Relaxed structures from a DFT study of AlCpCl2 adsorbed on Al-terminated θ-CuAl2(001)

They can include metastable forms and reference structures, such as a clean host or a free molecule. Learned potentials proposed many of the starting structures, and made any amorphous part.

A slab (Al65C5Cl2Cu24H5), relaxed in rev-vdW-DF2 with the first 48 atoms held:
101
Lattice="12.0884 0 0 0 12.0884 0 0 0 25" pbc="T T F"
Al 3.979 0.957 6
Al 10.023 0.957 6
Al 0.957 2.065 6
Al 7.001 2.065 6
Al 5.088 3.979 6
Al 11.132 3.979 6
Al 2.065 5.088 6
Al 8.11 5.088 6
Al 3.979 7.001 6
Al 10.023 7.001 6
Al 0.957 8.11 6
Al 7.001 8.11 6
Al 5.088 10.023 6
Al 11.132 10.023 6
Al 2.065 11.132 6
Al 8.11 11.132 6
Cu 0 0 7.218
Cu 6.044 0 7.218
Cu 3.022 3.022 7.218
Cu 9.066 3.022 7.218
Cu 0 6.044 7.218
Cu 6.044 6.044 7.218
Cu 3.022 9.066 7.218
Cu 9.066 9.066 7.218
Al 2.065 0.957 8.435
Al 8.11 0.957 8.435
Al 5.088 2.065 8.435
Al 11.132 2.065 8.435
Al 0.957 3.979 8.435
Al 7.001 3.979 8.435
Al 3.979 5.088 8.435
Al 10.023 5.088 8.435
Al 2.065 7.001 8.435
Al 8.11 7.001 8.435
Al 5.088 8.11 8.435
Al 11.132 8.11 8.435
Al 0.957 10.023 8.435
Al 7.001 10.023 8.435
Al 3.979 11.132 8.435
Al 10.023 11.132 8.435
Cu 0 0 9.653
Cu 6.044 0 9.653
Cu 3.022 3.022 9.653
Cu 9.066 3.022 9.653
Cu 0 6.044 9.653
Cu 6.044 6.044 9.653
Cu 3.022 9.066 9.653
Cu 9.066 9.066 9.653
Al 0.923 8.153 10.737
Al 10.009 0.958 10.825
Al 6.965 2.118 10.775
Al 11.177 3.958 10.771
Al 8.111 5.091 10.795
Al 3.908 6.936 10.84
Al 9.993 6.984 10.806
Al 6.994 8.129 10.808
Al 5.095 10.027 10.8
Al 11.127 10.042 10.819
Al 8.117 11.149 10.8
Al 2.094 11.164 10.766
Al 3.97 0.983 10.883
Al 0.996 2.066 10.878
Al 5.049 3.992 10.864
Al 2.034 5.022 11.012
Cu 6.02 0.013 12.103
Cu 12.024 0.028 12.123
Cu 9.069 3.015 12.084
Cu 6.041 6.078 12.103
Cu 12.047 6.101 12.084
Cu 3.033 9.045 12.09
Cu 9.056 9.056 12.122
Cu 2.993 2.965 12.407
Al 11.245 2.253 13.018
Al 5.2 8.232 13.017
Al 11.171 8.225 13.044
Al 8.107 0.95 13.075
Al 7.022 4.015 13.085
Al 10.03 5.052 13.112
Al 8.176 6.923 13.084
Al 0.983 10.069 13.086
Al 7.03 10.082 13.141
Al 3.92 11.148 13.068
Al 9.934 11.166 13.108
Al 1.94 0.759 13.242
Al 5.293 2.068 13.194
Al 4.006 5.187 13.156
Al 1.832 7.232 13.18
Al 0.833 4.259 13.48
Al 3.098 2.715 14.922
C 3.564 5.649 15.137
C 2.621 6.817 15.299
C 1.313 4.877 15.449
C 1.338 6.336 15.522
H 2.936 7.848 15.481
Cl 4.969 1.671 15.646
H 4.553 5.823 15.59
Cl 1.53 1.251 15.675
H 0.467 6.964 15.719
C 2.778 4.464 15.755
H 0.533 4.39 16.052
H 2.941 4.44 16.855

A slab (Al65C5Cl2Cu24H5), relaxed in rev-vdW-DF2 with the first 48 atoms held:
101
Lattice="12.0884 0 0 0 12.0884 0 0 0 25" pbc="T T F"
Al 3.979 0.957 6
Al 10.023 0.957 6
Al 0.957 2.065 6
Al 7.001 2.065 6
Al 5.088 3.979 6
Al 11.132 3.979 6
Al 2.065 5.088 6
Al 8.11 5.088 6
Al 3.979 7.001 6
Al 10.023 7.001 6
Al 0.957 8.11 6
Al 7.001 8.11 6
Al 5.088 10.023 6
Al 11.132 10.023 6
Al 2.065 11.132 6
Al 8.11 11.132 6
Cu 0 0 7.218
Cu 6.044 0 7.218
Cu 3.022 3.022 7.218
Cu 9.066 3.022 7.218
Cu 0 6.044 7.218
Cu 6.044 6.044 7.218
Cu 3.022 9.066 7.218
Cu 9.066 9.066 7.218
Al 2.065 0.957 8.435
Al 8.11 0.957 8.435
Al 5.088 2.065 8.435
Al 11.132 2.065 8.435
Al 0.957 3.979 8.435
Al 7.001 3.979 8.435
Al 3.979 5.088 8.435
Al 10.023 5.088 8.435
Al 2.065 7.001 8.435
Al 8.11 7.001 8.435
Al 5.088 8.11 8.435
Al 11.132 8.11 8.435
Al 0.957 10.023 8.435
Al 7.001 10.023 8.435
Al 3.979 11.132 8.435
Al 10.023 11.132 8.435
Cu 0 0 9.653
Cu 6.044 0 9.653
Cu 3.022 3.022 9.653
Cu 9.066 3.022 9.653
Cu 0 6.044 9.653
Cu 6.044 6.044 9.653
Cu 3.022 9.066 9.653
Cu 9.066 9.066 9.653
Al 3.97 0.943 10.816
Al 10.004 0.929 10.778
Al 0.938 2.058 10.823
Al 7.003 2.087 10.823
Al 5.103 3.988 10.817
Al 11.127 3.958 10.834
Al 2.083 5.102 10.815
Al 8.109 5.102 10.788
Al 3.99 7.008 10.838
Al 9.99 6.987 10.781
Al 0.933 8.123 10.793
Al 5.13 10.011 10.782
Al 11.116 10.022 10.848
Al 2.074 11.134 10.821
Al 8.111 11.122 10.838
Al 7.029 8.126 10.864
Cu 6.062 0.044 12.103
Cu 3.016 3.019 12.127
Cu 9.059 3.029 12.131
Cu 12.073 6.005 12.117
Cu 3.034 9.064 12.121
Cu 9.065 9.078 12.126
Cu 6.073 6.105 12.163
Cu 12.074 12.04 12.152
Al 8.256 0.851 13.043
Al 9.854 5.234 13.025
Al 5.211 8.294 13.032
Al 2.122 0.887 13.091
Al 11.108 2.015 13.132
Al 5.143 2.149 13.081
Al 0.88 3.882 13.079
Al 6.997 4.016 13.127
Al 3.949 5.129 13.102
Al 2.07 6.971 13.097
Al 11.136 8.072 13.083
Al 0.923 9.92 13.076
Al 4.015 11.141 13.101
Al 7.096 10.238 13.307
Al 8.055 7.16 13.402
Al 10.1 11.022 13.362
Cl 8.057 7.636 15.701
Al 7.828 10.12 15.726
Cl 10.255 10.477 15.662
H 6.045 0.967 16.116
H 4.465 10.882 16.272
C 6.286 0.038 16.631
C 5.457 10.982 16.709
C 7.51 11.839 17.263
H 8.356 0.424 17.381
C 6.154 9.967 17.39
H 5.792 8.966 17.61
C 7.451 10.48 17.748
H 8.175 10.001 18.405

A slab (Al65C5Cl2Cu24H5), relaxed in rev-vdW-DF2 with the first 48 atoms held:
101
Lattice="12.0884 0 0 0 12.0884 0 0 0 25" pbc="T T F"
Al 3.979 0.957 6
Al 10.023 0.957 6
Al 0.957 2.065 6
Al 7.001 2.065 6
Al 5.088 3.979 6
Al 11.132 3.979 6
Al 2.065 5.088 6
Al 8.11 5.088 6
Al 3.979 7.001 6
Al 10.023 7.001 6
Al 0.957 8.11 6
Al 7.001 8.11 6
Al 5.088 10.023 6
Al 11.132 10.023 6
Al 2.065 11.132 6
Al 8.11 11.132 6
Cu 0 0 7.218
Cu 6.044 0 7.218
Cu 3.022 3.022 7.218
Cu 9.066 3.022 7.218
Cu 0 6.044 7.218
Cu 6.044 6.044 7.218
Cu 3.022 9.066 7.218
Cu 9.066 9.066 7.218
Al 2.065 0.957 8.435
Al 8.11 0.957 8.435
Al 5.088 2.065 8.435
Al 11.132 2.065 8.435
Al 0.957 3.979 8.435
Al 7.001 3.979 8.435
Al 3.979 5.088 8.435
Al 10.023 5.088 8.435
Al 2.065 7.001 8.435
Al 8.11 7.001 8.435
Al 5.088 8.11 8.435
Al 11.132 8.11 8.435
Al 0.957 10.023 8.435
Al 7.001 10.023 8.435
Al 3.979 11.132 8.435
Al 10.023 11.132 8.435
Cu 0 0 9.653
Cu 6.044 0 9.653
Cu 3.022 3.022 9.653
Cu 9.066 3.022 9.653
Cu 0 6.044 9.653
Cu 6.044 6.044 9.653
Cu 3.022 9.066 9.653
Cu 9.066 9.066 9.653
Al 8.153 5.121 10.736
Al 10.026 0.95 10.801
Al 6.937 2.138 10.838
Al 11.164 3.95 10.766
Al 3.957 6.956 10.772
Al 10.043 7.006 10.819
Al 0.958 8.123 10.824
Al 6.984 8.141 10.805
Al 5.09 10.022 10.795
Al 11.149 10.016 10.801
Al 8.128 11.139 10.808
Al 2.118 11.168 10.774
Al 3.991 0.995 10.866
Al 0.983 2.075 10.881
Al 2.067 5.049 10.878
Al 5.024 4.012 11.008
Cu 0.012 0.024 12.103
Cu 6.077 0.006 12.105
Cu 9.044 3.012 12.091
Cu 0.028 6.109 12.124
Cu 6.101 6.086 12.084
Cu 3.015 9.065 12.084
Cu 9.056 9.078 12.122
Cu 2.967 3.05 12.404
Al 8.232 0.846 13.018
Al 2.251 6.891 13.019
Al 8.225 6.965 13.043
Al 5.2 2.054 13.148
Al 11.149 2.125 13.068
Al 10.072 5.063 13.085
Al 5.051 8.105 13.111
Al 11.167 8.2 13.108
Al 0.951 10.027 13.075
Al 6.922 9.959 13.085
Al 4.015 11.112 13.086
Al 10.081 11.104 13.141
Al 2.067 0.751 13.192
Al 0.761 4.104 13.242
Al 7.251 4.233 13.193
Al 4.256 5.214 13.475
Al 2.722 2.941 14.917
C 5.665 2.502 15.128
C 6.822 3.458 15.297
H 7.854 3.154 15.495
C 4.867 4.741 15.451
C 6.323 4.733 15.53
Cl 1.677 1.074 15.648
H 5.851 1.514 15.578
C 4.47 3.27 15.75
Cl 1.258 4.509 15.673
H 6.94 5.613 15.732
H 4.366 5.515 16.049
H 4.45 3.101 16.849

A slab (Al65C5Cl2Cu24H5), relaxed in rev-vdW-DF2 with the first 48 atoms held:
101
Lattice="12.0884 0 0 0 12.0884 0 0 0 25" pbc="T T F"
Al 3.979 0.957 6
Al 10.023 0.957 6
Al 0.957 2.065 6
Al 7.001 2.065 6
Al 5.088 3.979 6
Al 11.132 3.979 6
Al 2.065 5.088 6
Al 8.11 5.088 6
Al 3.979 7.001 6
Al 10.023 7.001 6
Al 0.957 8.11 6
Al 7.001 8.11 6
Al 5.088 10.023 6
Al 11.132 10.023 6
Al 2.065 11.132 6
Al 8.11 11.132 6
Cu 0 0 7.218
Cu 6.044 0 7.218
Cu 3.022 3.022 7.218
Cu 9.066 3.022 7.218
Cu 0 6.044 7.218
Cu 6.044 6.044 7.218
Cu 3.022 9.066 7.218
Cu 9.066 9.066 7.218
Al 2.065 0.957 8.435
Al 8.11 0.957 8.435
Al 5.088 2.065 8.435
Al 11.132 2.065 8.435
Al 0.957 3.979 8.435
Al 7.001 3.979 8.435
Al 3.979 5.088 8.435
Al 10.023 5.088 8.435
Al 2.065 7.001 8.435
Al 8.11 7.001 8.435
Al 5.088 8.11 8.435
Al 11.132 8.11 8.435
Al 0.957 10.023 8.435
Al 7.001 10.023 8.435
Al 3.979 11.132 8.435
Al 10.023 11.132 8.435
Cu 0 0 9.653
Cu 6.044 0 9.653
Cu 3.022 3.022 9.653
Cu 9.066 3.022 9.653
Cu 0 6.044 9.653
Cu 6.044 6.044 9.653
Cu 3.022 9.066 9.653
Cu 9.066 9.066 9.653
Al 3.964 0.94 10.815
Al 10.021 0.946 10.82
Al 0.944 2.088 10.792
Al 7.008 2.084 10.823
Al 5.108 3.984 10.835
Al 11.133 3.993 10.848
Al 2.079 5.12 10.78
Al 8.136 5.105 10.777
Al 3.964 7.002 10.787
Al 10.032 6.999 10.839
Al 6.979 8.108 10.823
Al 5.078 10.007 10.817
Al 11.144 9.979 10.78
Al 2.058 11.12 10.839
Al 8.123 11.139 10.817
Al 0.941 8.08 10.863
Cu 6.047 0.005 12.127
Cu 3.063 3.038 12.117
Cu 9.114 3.033 12.15
Cu 12.076 6.045 12.126
Cu 6.036 6.051 12.131
Cu 9.023 9.045 12.104
Cu 0.003 12.074 12.12
Cu 2.959 9.037 12.165
Al 3.826 5.262 13.024
Al 8.215 6.849 13.042
Al 0.765 9.895 13.033
Al 8.18 0.898 13.091
Al 2.095 0.953 13.098
Al 5.186 2.143 13.079
Al 11.237 2.098 13.074
Al 0.995 3.974 13.082
Al 7.055 4.004 13.133
Al 5.049 8.115 13.127
Al 6.919 9.968 13.084
Al 10.014 11.093 13.101
Al 3.936 11.162 13.102
Al 10.914 8.006 13.315
Al 10.132 5.005 13.359
Al 1.898 7.059 13.41
Cl 10.689 4.827 15.649
Cl 1.423 7.065 15.702
Al 11.001 7.268 15.736
H 8.021 8.857 16.173
H 10.109 10.553 16.272
C 8.97 8.675 16.676
C 10.069 9.564 16.727
C 9.333 7.475 17.32
C 11.131 8.929 17.399
H 8.707 6.597 17.458
H 0.029 9.344 17.594
C 10.693 7.613 17.78
H 11.227 6.916 18.424

A slab (Al65C5Cl2Cu24H5), relaxed in rev-vdW-DF2 with the first 48 atoms held:
101
Lattice="12.0884 0 0 0 12.0884 0 0 0 25" pbc="T T F"
Al 3.979 0.957 6
Al 10.023 0.957 6
Al 0.957 2.065 6
Al 7.001 2.065 6
Al 5.088 3.979 6
Al 11.132 3.979 6
Al 2.065 5.088 6
Al 8.11 5.088 6
Al 3.979 7.001 6
Al 10.023 7.001 6
Al 0.957 8.11 6
Al 7.001 8.11 6
Al 5.088 10.023 6
Al 11.132 10.023 6
Al 2.065 11.132 6
Al 8.11 11.132 6
Cu 0 0 7.218
Cu 6.044 0 7.218
Cu 3.022 3.022 7.218
Cu 9.066 3.022 7.218
Cu 0 6.044 7.218
Cu 6.044 6.044 7.218
Cu 3.022 9.066 7.218
Cu 9.066 9.066 7.218
Al 2.065 0.957 8.435
Al 8.11 0.957 8.435
Al 5.088 2.065 8.435
Al 11.132 2.065 8.435
Al 0.957 3.979 8.435
Al 7.001 3.979 8.435
Al 3.979 5.088 8.435
Al 10.023 5.088 8.435
Al 2.065 7.001 8.435
Al 8.11 7.001 8.435
Al 5.088 8.11 8.435
Al 11.132 8.11 8.435
Al 0.957 10.023 8.435
Al 7.001 10.023 8.435
Al 3.979 11.132 8.435
Al 10.023 11.132 8.435
Cu 0 0 9.653
Cu 6.044 0 9.653
Cu 3.022 3.022 9.653
Cu 9.066 3.022 9.653
Cu 0 6.044 9.653
Cu 6.044 6.044 9.653
Cu 3.022 9.066 9.653
Cu 9.066 9.066 9.653
Al 3.959 0.967 10.821
Al 0.953 2.09 10.804
Al 6.995 2.098 10.822
Al 5.101 3.986 10.813
Al 11.149 3.971 10.818
Al 8.131 5.104 10.794
Al 10.019 6.988 10.799
Al 0.983 8.086 10.829
Al 6.998 8.146 10.799
Al 5.091 10.035 10.826
Al 11.17 9.998 10.815
Al 2.084 11.155 10.811
Al 8.136 11.167 10.8
Al 10.033 0.977 10.858
Al 2.068 5.113 10.889
Al 3.957 6.992 10.862
Cu 0.003 0.02 12.126
Cu 6.04 0.026 12.106
Cu 3.01 3.07 12.105
Cu 0.017 6.027 12.125
Cu 6.088 6.072 12.101
Cu 9.084 9.087 12.107
Cu 9.058 3.033 12.158
Cu 3.03 9.059 12.16
Al 5.187 2.176 12.985
Al 4.005 5.163 13.044
Al 5.226 8.251 13.042
Al 8.136 0.916 13.109
Al 2.062 1.007 13.143
Al 11.267 2.197 13.085
Al 10.011 5.13 13.094
Al 8.163 7.019 13.094
Al 11.104 8.123 13.099
Al 0.914 10.04 13.09
Al 7.055 10.097 13.147
Al 3.923 11.228 13.104
Al 10.001 11.172 13.104
Al 1.043 4.026 13.321
Al 7.146 4.162 13.299
Al 1.682 7.37 13.431
C 3.656 5.754 14.958
C 2.25 6.396 15.111
H 4.472 6.443 15.232
Al 5.064 3.098 15.424
C 1.414 5.178 15.428
H 0.333 5.218 15.597
Cl 7.043 4.312 15.692
C 3.643 4.471 15.831
C 2.198 4.134 15.86
H 2.198 7.094 15.976
H 1.798 3.203 16.273
Cl 5.124 1.466 16.816
H 3.919 4.693 16.894
